Relaxed surfaces of LaCuO2 (R-3m)

Miller indices refer to the conventional cell with roughly a = 3.8 Å, c = 17.1 Å. A slab's termination, or an adsorbate's site, needn't be the most stable one. Unless it was free, the lattice is the bulk crystal's, which may come from another functional.

A (01-12) slab (5 Cu, 5 La and 10 O atoms), relaxed in r2SCAN:
20
Lattice="3.8526 0 0 0 6.0532 0 0 0 29.371" pbc="T T F"
O 0 0.066 8.032
Cu 0 1.754 8.61
La 1.926 4.93 8.561
O 0 3.466 9.141
O 1.926 4.949 10.916
Cu 1.926 0.567 11.58
La 0 3.559 11.565
O 1.926 2.231 12.248
O 0 3.733 14.018
La 1.926 2.375 14.686
Cu 0 5.402 14.686
O 0 1.017 15.354
O 1.926 2.52 17.123
La 0 1.191 17.806
Cu 1.926 4.184 17.791
O 1.926 5.855 18.455
O 0 1.284 20.23
Cu 0 2.996 20.761
La 1.926 5.874 20.81
O 0 4.684 21.34
